Relaxed structures from a DFT study of randomly placed O atoms on N sites in W2N (I41/amd); 3.1 per 100 lattice sites, or 9% of the N sites

They can include metastable forms, forms that only their symmetry keeps from distorting, and reference structures, such as a clean host or a free molecule. Many lattices were held, and may come from another functional. Learned potentials proposed many of the starting structures, and made any amorphous part.

A periodic cell (58 N, 6 O and 128 W atoms), relaxed in PBEsol with the lattice free:
192
Lattice="-6.4099 -10.6407 -3.9975 10.6252 -6.3873 -3.8944 2.1952 -6.3583 11.8267" pbc="T T T"
W 2.087 -14.889 -6.125
W 4.224 -16.99 -5.857
N 4.198 -14.889 -5.857
W 4.162 -12.763 -5.834
W -2.204 -12.772 -4.169
W 6.315 -12.78 -4.172
W 2.138 -12.79 -4.08
W 6.369 -8.534 -4.059
N 2.118 -14.905 -4.029
N 6.359 -14.91 -3.973
N -2.136 -10.666 -4.027
N 2.12 -10.68 -4.012
N 6.357 -10.674 -3.963
W -4.271 -10.676 -3.852
W -0.021 -14.873 -3.787
W 4.228 -14.814 -3.76
W -0.001 -10.658 -3.781
W 4.233 -10.665 -3.763
W 8.487 -10.589 -3.784
W -4.297 -8.51 -2.185
W 4.259 -16.995 -2.081
O -2.192 -12.783 -2.051
W -0.069 -12.784 -2.094
W 4.314 -12.751 -2.06
W -4.387 -12.744 -2.135
N 6.313 -12.745 -2.058
W 8.368 -12.713 -2.102
W -0.018 -8.488 -2.108
W 4.255 -8.523 -2.083
W 8.48 -8.501 -2.066
W 4.249 -4.285 -2.077
N 2.093 -17.014 -1.955
N 6.36 -17.032 -2.043
N 6.365 -8.474 -1.951
W 2.106 -14.966 -1.903
W 6.348 -14.911 -1.858
O 2.014 -12.714 -1.913
W -2.134 -10.529 -1.914
W 2.134 -10.532 -1.883
N -2.159 -8.487 -1.936
N 2.11 -8.472 -1.876
N 2.105 -4.245 -1.898
N 6.375 -4.232 -1.891
W 6.378 -10.593 -1.847
W -2.072 -6.371 -1.83
W 2.152 -6.362 -1.779
W 6.384 -6.356 -1.815
W 4.241 -19.117 -0.175
W 0.028 -14.875 -0.182
W 4.19 -14.875 -0.176
W -4.229 -10.641 -0.25
W -0.042 -10.639 -0.193
W -0.067 -2.132 -0.183
W 4.227 -10.634 -0.135
W 8.533 -10.636 -0.114
W -0.008 -6.376 -0.145
W 4.263 -6.383 -0.082
W 8.493 -6.371 -0.071
N 0.006 -4.251 -0.05
N 0.032 -17.005 0.025
N 4.26 -16.997 0.034
N -4.207 -12.768 -0.029
N 0.059 -12.756 0.024
N 4.275 -12.762 0.041
N 8.566 -12.759 -0.007
N 0.008 -8.512 -0.002
N 4.254 -8.511 0.016
N 8.538 -8.509 0.033
N 4.265 -4.236 0.023
W 6.384 -17.036 0.07
W -2.088 -12.719 0.092
W 6.389 -12.744 0.06
W 10.665 -8.491 0.146
W 2.137 -17.033 0.151
W 2.153 -12.763 0.209
W -2.125 -8.461 0.167
W 6.399 -8.458 0.154
W 2.127 -8.433 0.221
W 2.128 -4.25 0.214
W 6.388 -19.201 1.732
W 2.142 -19.167 1.85
W -2.129 -14.882 1.785
W 6.394 -14.846 1.798
W -2.14 -10.626 1.814
W 6.399 -10.623 1.836
N 4.274 -19.132 1.916
N -0.003 -14.884 1.918
W 2.142 -14.874 1.913
N 4.273 -14.891 1.932
N 8.51 -14.885 1.936
N -0.007 -10.636 1.912
W 2.133 -10.614 1.893
W 10.66 -10.611 1.892
W 2.189 -6.378 1.903
W 6.392 -6.374 1.914
N -0.029 -2.126 1.923
N 4.272 -10.644 1.972
N 8.521 -10.628 1.994
O -0.156 -6.389 1.976
N 4.229 -6.383 2.023
W 0.018 -17.007 2.127
W 4.302 -17.013 2.138
W -4.217 -12.77 2.069
W 0.019 -12.775 2.121
W 4.31 -12.767 2.133
W 8.527 -12.751 2.1
W 0.046 -8.57 2.108
W 4.292 -8.532 2.119
W 8.536 -8.515 2.128
W 4.31 -4.318 2.132
W -0.018 -4.2 2.066
W -2.126 -8.473 3.732
W 2.099 -4.238 3.746
W 6.401 -21.355 3.843
O 6.524 -19.146 3.838
W 2.172 -17.018 3.83
W 6.433 -16.933 3.841
W 10.644 -12.76 3.821
W -2.138 -12.677 3.778
W 2.161 -12.735 3.808
W 6.419 -12.746 3.825
W 2.134 -8.487 3.795
W 6.414 -8.507 3.827
O -2.049 -14.874 3.945
N 6.425 -14.876 3.906
N -2.093 -10.618 3.924
N 6.433 -10.628 3.941
N 2.178 -19.158 3.957
W 4.196 -19.134 4.014
W -4.308 -14.874 3.96
W 0.136 -14.876 4.031
N 2.184 -14.873 4.033
W 4.275 -14.892 4.047
W 8.545 -14.87 4.043
W 0.055 -10.66 4.031
N 2.178 -10.62 4.005
N 10.679 -10.623 4.011
N 2.204 -6.36 4.011
W 4.291 -10.665 4.082
W 8.554 -10.652 4.1
W 0.068 -6.354 4.078
W 4.316 -6.408 4.118
W 4.296 -17.077 5.713
W 0.028 -17.011 5.697
W 0.006 -12.812 5.718
W 0.016 -8.499 5.712
W 8.545 -16.985 5.763
W 4.286 -12.759 5.826
W 8.543 -12.803 5.802
W 4.287 -8.537 5.779
N 2.156 -4.245 5.838
N -2.103 -16.97 5.874
N 2.168 -16.979 5.942
N -2.139 -12.751 5.883
N 2.118 -12.75 5.908
N 6.405 -12.753 5.925
N 10.677 -12.731 5.921
N 2.138 -8.497 5.884
N 6.409 -8.495 5.928
N 6.402 -17 5.963
W 6.446 -14.884 6.019
W 10.66 -14.87 6.019
W -2.07 -10.628 6.024
W 2.169 -19.121 6.063
W -2.083 -14.859 6.093
W 2.147 -14.871 6.137
W 2.191 -10.634 6.102
W 6.427 -10.63 6.051
W 10.713 -10.615 6.124
W 2.237 -6.366 6.096
W 0.014 -10.548 7.732
W 0.032 -14.972 7.776
W 4.306 -14.923 7.836
W 8.528 -10.652 7.816
W 4.319 -10.619 7.806
N 0.065 -8.495 7.812
W 4.301 -6.446 7.77
O 0.083 -12.75 7.859
N 4.34 -12.766 7.943
N 8.564 -12.782 7.904
N 4.347 -8.498 7.872
W 2.301 -12.759 8.006
W 10.676 -12.759 8.025
W -2.037 -12.698 7.993
W 6.441 -12.734 8.025
W 2.189 -8.494 7.984
W 6.461 -8.519 8.029
W 2.186 -6.347 9.639
W 2.175 -10.654 9.677
N 0.045 -10.619 9.841
W 4.338 -8.49 9.973
N 2.206 -6.38 11.746

A periodic cell (58 N, 6 O and 128 W atoms), relaxed in PBEsol with the lattice free:
192
Lattice="-8.4476 -4.2806 7.827 -8.5897 4.2845 -7.9801 -0.0683 -12.714 -7.8313" pbc="T T T"
N -8.67 -6.324 -13.818
W -8.638 -8.414 -13.648
W -10.782 -8.413 -11.967
W -6.485 -8.444 -12.024
N -10.729 -10.536 -11.908
W -12.889 -10.6 -11.761
W -8.58 -10.586 -11.791
N -6.437 -10.567 -11.814
W -4.332 -10.603 -11.656
W -8.619 -6.254 -11.714
W -8.627 -2.151 -11.729
W -8.602 -8.43 -10.079
W -8.613 0.015 -10.052
W -4.363 -8.452 -10.017
W -12.913 -8.435 -10.046
W -8.551 -4.198 -9.978
N -10.757 -8.496 -9.868
N -6.501 -8.47 -9.927
O -10.855 -4.255 -9.943
N -6.519 -4.216 -9.934
W -10.681 -10.605 -9.799
W -10.715 -6.435 -9.833
W -6.445 -10.595 -9.708
W -6.432 -6.334 -9.74
W -12.869 -6.324 -8.161
W -8.659 2.111 -8.163
W -12.86 -10.574 -8.077
W -8.616 -10.508 -8.06
W -8.629 -6.337 -8.095
W -8.644 -2.085 -8.093
O -8.516 -12.676 -7.952
W -4.342 -10.549 -7.978
N -8.577 -8.442 -7.983
W -4.338 -6.376 -8.004
N -12.784 -12.703 -7.939
W -14.928 -8.489 -7.873
N -12.805 -8.442 -7.941
N -4.3 -8.421 -7.916
N -12.778 -4.213 -7.941
N -8.546 -4.2 -7.863
N -8.575 0.047 -7.939
W -14.869 -12.749 -7.764
W -10.75 -12.739 -7.779
W -6.352 -12.727 -7.767
N -4.28 -12.693 -7.807
W -2.257 -12.721 -7.791
W -10.711 -8.517 -7.776
W -6.443 -8.461 -7.821
W -2.174 -8.459 -7.772
W -10.693 -4.219 -7.804
W -6.518 -4.202 -7.823
W -10.718 0.045 -7.831
W -6.463 0.029 -7.763
W -14.959 -6.333 -6.158
W -10.717 2.251 -6.185
W -14.979 -10.597 -6.134
W -10.685 -10.615 -6.073
W -6.448 -10.573 -6.094
W -2.187 -10.606 -6.072
W -10.72 -6.362 -6.089
N -12.848 -6.343 -6.061
W -6.446 -6.309 -6.117
W -2.192 -6.307 -6.064
N -12.872 -2.11 -6.078
W -10.746 -2.11 -6.133
W -6.48 -2.116 -6.051
N -8.628 2.155 -6.066
W -6.571 2.165 -6.093
N -12.846 -10.606 -5.97
N -8.565 -10.618 -5.951
N -8.577 -6.345 -5.994
N -8.635 -2.114 -5.988
N -4.316 -10.618 -5.867
W -8.551 -8.474 -5.878
N -4.319 -6.365 -5.889
N -4.339 -2.147 -5.894
W -12.782 -12.661 -5.827
W -8.552 -12.723 -5.806
W -12.794 -8.472 -5.849
W -4.293 -8.484 -5.816
W -4.28 -4.253 -5.783
W -12.787 -4.218 -5.832
W -8.58 -4.224 -5.77
W -8.568 -0.004 -5.831
W -4.268 -12.719 -5.699
W -14.974 -8.473 -4.205
W -10.696 -8.481 -4.155
W -6.417 0.039 -4.162
W -10.746 0.119 -4.164
W -10.692 -12.733 -4.145
W -6.485 -12.703 -4.088
W -6.476 -8.469 -4.145
W -2.176 -8.468 -4.103
N -14.946 -6.355 -4.05
W -10.713 -4.29 -4.133
W -14.956 -4.235 -4.146
W -6.425 -4.248 -4.114
W -2.203 -4.226 -4.059
N -14.932 -10.592 -4.021
N -10.664 -10.593 -3.962
N -6.408 -10.577 -3.992
N -2.16 -10.565 -3.965
N -6.396 -6.355 -4.015
N -10.666 -6.347 -3.971
N -2.155 -6.342 -3.962
N -14.926 -2.078 -4.048
W -12.883 -2.084 -3.965
O -10.573 -2.049 -4.003
N -10.653 -14.855 -3.948
N -6.406 -14.821 -3.934
W -12.799 -10.582 -3.866
W -12.81 -6.354 -3.947
W -8.546 -6.391 -3.883
W -8.421 -2.123 -3.882
N -6.349 -2.092 -3.939
W -8.542 -14.861 -3.836
W -8.552 -10.605 -3.847
W -4.286 -10.6 -3.763
W -4.278 -6.404 -3.787
W -4.265 -2.15 -3.792
W -12.799 -4.165 -2.283
W -8.56 0.011 -2.256
W -12.821 -8.469 -2.217
W -8.56 -4.23 -2.218
W -12.805 -0.008 -2.211
N -10.698 -12.743 -2.051
W -8.565 -12.722 -2.147
N -10.74 -8.485 -2.053
W -8.582 -8.458 -2.099
W -4.413 -8.485 -2.073
W -4.305 -4.255 -2.082
N -10.695 -0.024 -2.062
W -4.294 0.032 -2.089
N -2.197 0.005 -2.086
N -6.445 -12.77 -1.995
N -6.489 -8.508 -2.042
N -2.166 -4.264 -1.958
N -14.92 -4.249 -2.038
N -10.695 -4.25 -2.024
N -6.449 -4.242 -2.019
N -14.976 -0.011 -2.037
N -6.466 0.004 -2.044
W -10.665 -10.606 -1.86
W -6.394 -10.643 -1.884
W -14.91 -6.352 -1.943
W -10.64 -6.364 -1.865
W -6.401 -6.362 -1.907
W -2.131 -6.317 -1.852
W -14.916 -2.117 -1.942
W -10.629 -2.128 -1.875
W -2.137 -2.121 -1.86
W -10.613 -14.863 -1.848
W -6.414 -14.898 -1.822
W -6.369 -2.111 -1.839
W -12.785 -2.13 -0.255
W -4.277 -6.391 -0.191
W -12.83 -6.271 -0.177
N -12.77 -4.215 -0.185
W -8.52 -2.182 -0.21
W -8.528 -14.792 -0.123
N -8.469 -12.738 -0.051
W -8.529 -10.625 -0.133
O -12.667 -8.427 -0.092
W -8.515 -6.342 -0.143
N -8.503 -4.225 -0.108
W -4.264 -2.144 -0.145
O -16.899 -0.014 -0.121
W -10.516 -8.52 0.048
N -8.445 -8.48 0.011
N -4.238 -4.258 0.024
W -6.346 -8.509 0.066
W -6.36 -4.271 0.081
W -10.638 -4.242 0.083
W -10.634 -6.405 1.756
W -6.376 -6.363 1.829
W -10.558 -2.093 1.765
W -6.379 -2.116 1.787
W -12.751 -4.372 1.935
O -12.829 -2.159 1.875
N -8.518 -2.157 1.896
W -8.472 -12.752 2.049
N -8.516 -10.64 1.976
N -8.523 -6.42 1.962
W -8.455 -4.29 2.004
N -4.264 -2.138 1.955
W -8.452 -8.528 2.112
W -4.242 -4.26 2.118
W -10.683 -4.255 3.641
W -6.374 -4.238 3.822
N -10.58 -6.36 3.863
W -8.48 -6.414 4.06
W -8.516 -4.235 5.731

A periodic cell (58 N, 6 O and 128 W atoms), relaxed in PBEsol with the lattice free:
192
Lattice="-6.4278 -10.6405 -4.0319 12.7784 -4.2505 0.1129 -2.0171 -6.3489 11.7951" pbc="T T T"
N -6.395 -10.63 -4.023
W -4.327 -8.52 -2.178
N -2.195 -12.761 -2.059
W -0.035 -12.764 -2.12
W 4.226 -12.753 -2.074
W -0.058 -8.516 -2.089
W 4.2 -8.536 -2.072
N 2.083 -12.763 -2.015
N 6.328 -12.763 -2.027
N -2.217 -8.509 -2.031
N 2.062 -8.511 -1.989
W 2.174 -10.636 -1.853
N 6.324 -8.519 -1.924
W 6.434 -14.887 -1.807
W -2.116 -10.622 -1.827
W 6.402 -10.641 -1.791
W -2.12 -6.393 -1.824
W 0.027 -14.823 -0.156
W -4.289 -10.72 -0.169
W 0.006 -10.639 -0.15
W -0.027 -6.42 -0.159
W 4.236 -6.376 -0.201
W 4.273 -14.895 -0.093
N -4.218 -12.763 -0.132
W 4.247 -10.62 -0.087
W 8.49 -10.576 -0.085
W 8.51 -6.355 -0.052
W -0.058 -2.051 -0.133
W 4.238 -2.118 -0.128
N 0.065 -12.758 -0.018
N 4.312 -12.759 0.037
W -6.366 -12.725 0.04
O -4.156 -8.502 -0.035
N 0.064 -8.5 0.019
N 4.307 -8.483 0.039
O 0.117 -4.254 0.007
W 6.346 -12.765 0.092
W -2.085 -12.749 0.052
W 2.178 -12.744 0.094
W -2.015 -8.496 0.079
W 2.176 -8.506 0.12
N 8.563 -8.501 0.089
W 2.268 -4.28 0.104
N 4.345 -4.261 0.083
W -2.169 -4.242 0.054
N 8.556 -4.24 0.136
W 6.401 -8.527 0.19
W 6.429 -4.28 0.218
W 10.658 -4.265 0.195
W -2.097 -14.943 1.73
W -2.118 -10.619 1.749
W 2.152 -14.889 1.813
W 6.423 -14.837 1.84
W 6.42 -10.721 1.822
W -2.124 -6.369 1.751
W 2.062 -6.386 1.8
W 2.123 -2.167 1.793
N -4.228 -14.864 1.926
N 0.014 -14.871 1.944
N -4.239 -10.606 1.949
W 2.142 -10.636 1.852
N -0.017 -6.362 1.942
W 6.43 -6.381 1.895
W 10.658 -6.425 1.927
O 4.189 -6.327 1.914
N 4.284 -14.85 2.017
W -4.211 -12.745 1.986
N 0.007 -10.616 1.95
N 4.281 -10.607 2.022
N 8.527 -10.63 2.02
N -0.017 -2.125 1.976
W 4.315 -16.993 2.104
W 0.078 -12.745 2.08
W 4.312 -12.749 2.148
W -4.21 -8.506 2.102
W 0.096 -8.506 2.118
N 8.487 -6.37 2.059
W 0.062 -4.238 2.144
W 4.31 -8.556 2.15
W 8.564 -8.494 2.202
W 4.384 -4.19 2.194
W 8.573 -4.246 2.231
W -6.349 -12.754 3.67
W -2.088 -12.759 3.742
W 2.138 -17.01 3.759
N -6.345 -14.882 3.835
N -2.1 -14.884 3.831
W 2.13 -12.76 3.836
N -2.092 -10.64 3.844
W -2.084 -8.508 3.782
W 2.196 -8.501 3.843
W 2.18 -4.245 3.841
N 2.173 -14.893 3.914
N 6.433 -14.897 3.943
W 6.418 -12.76 3.897
N 6.452 -10.639 3.928
W 6.405 -8.591 3.853
W 10.687 -8.523 3.935
N -2.047 -6.392 3.853
N 2.231 -6.37 3.907
W -4.23 -14.824 4.03
W 0.036 -14.841 4.041
N 2.183 -10.636 3.954
W 0.056 -6.376 4.038
O 6.558 -6.38 4.035
N 10.751 -6.388 4.031
W 4.303 -14.88 4.114
W -4.235 -10.662 4.052
W 0.044 -10.629 4.052
W 4.292 -10.619 4.122
W 8.593 -10.619 4.12
W 4.276 -6.376 4.06
W 8.679 -6.353 4.161
W 0.035 -17.017 5.736
W -4.25 -16.961 5.76
W 4.2 -16.971 5.791
W -4.148 -12.765 5.762
W 4.277 -12.767 5.828
W 8.576 -12.765 5.837
N -2.113 -12.746 5.847
W 0.031 -12.74 5.763
W 0.055 -8.5 5.772
W 8.56 -8.483 5.81
W 4.326 -8.445 5.771
W 0.067 -4.266 5.769
N -2.117 -17.005 5.887
N 2.127 -16.97 5.856
O 6.34 -16.987 5.919
W -6.319 -14.923 5.941
W -2.088 -14.882 5.946
N 2.142 -12.72 5.946
W -2.085 -10.593 5.948
N -2.088 -8.469 5.88
W 2.171 -19.112 5.979
W 2.195 -14.837 6.021
N 6.417 -12.722 6.007
W 6.448 -10.605 6.039
N 2.184 -8.471 5.956
N 6.436 -8.464 5.967
N 10.702 -8.466 6.043
W -2.026 -6.34 5.966
W 2.195 -6.349 6.024
W 6.425 -14.768 6.057
W 2.163 -10.599 6.052
W 6.44 -6.354 6.155
W -4.243 -10.622 7.628
W 0.013 -19.106 7.68
W 4.289 -19.098 7.68
W -4.25 -14.859 7.661
W 0.004 -14.864 7.702
W -0.015 -10.619 7.689
W 4.293 -10.608 7.724
W 0.033 -6.366 7.715
N 0.101 -16.989 7.838
W 4.289 -14.87 7.761
W 8.554 -10.612 7.77
W 4.293 -6.365 7.813
W -6.275 -17.007 7.883
N -4.143 -16.988 7.874
N 4.375 -16.996 7.902
N 8.594 -12.751 7.939
N -4.164 -12.745 7.878
N 0.09 -12.737 7.859
N 4.349 -12.734 7.926
N 0.079 -8.494 7.877
N 4.329 -8.501 7.87
N 8.599 -8.503 7.904
W -2.039 -16.966 7.988
W 2.226 -16.977 7.958
W -2.06 -12.716 7.951
W -2.057 -8.461 7.974
W 6.488 -16.978 8.057
W 2.215 -12.703 8.05
W 6.464 -12.638 8.108
W 2.197 -8.463 8.057
W 6.45 -8.519 8.075
W 10.734 -8.437 8.138
N -4.22 -10.617 9.726
W -2.097 -10.593 9.671
W -2.08 -6.336 9.696
W 6.459 -14.821 9.775
N 0.002 -10.603 9.792
W 2.079 -10.576 9.762
W 6.522 -10.589 9.817
N 0.029 -6.349 9.812
O 4.228 -10.625 9.866
N 8.557 -10.606 9.881
W 4.406 -12.803 10.021
W 0.088 -12.744 9.956
W 8.636 -12.746 10.043
W 0.067 -8.484 9.983
W 4.378 -8.412 9.984
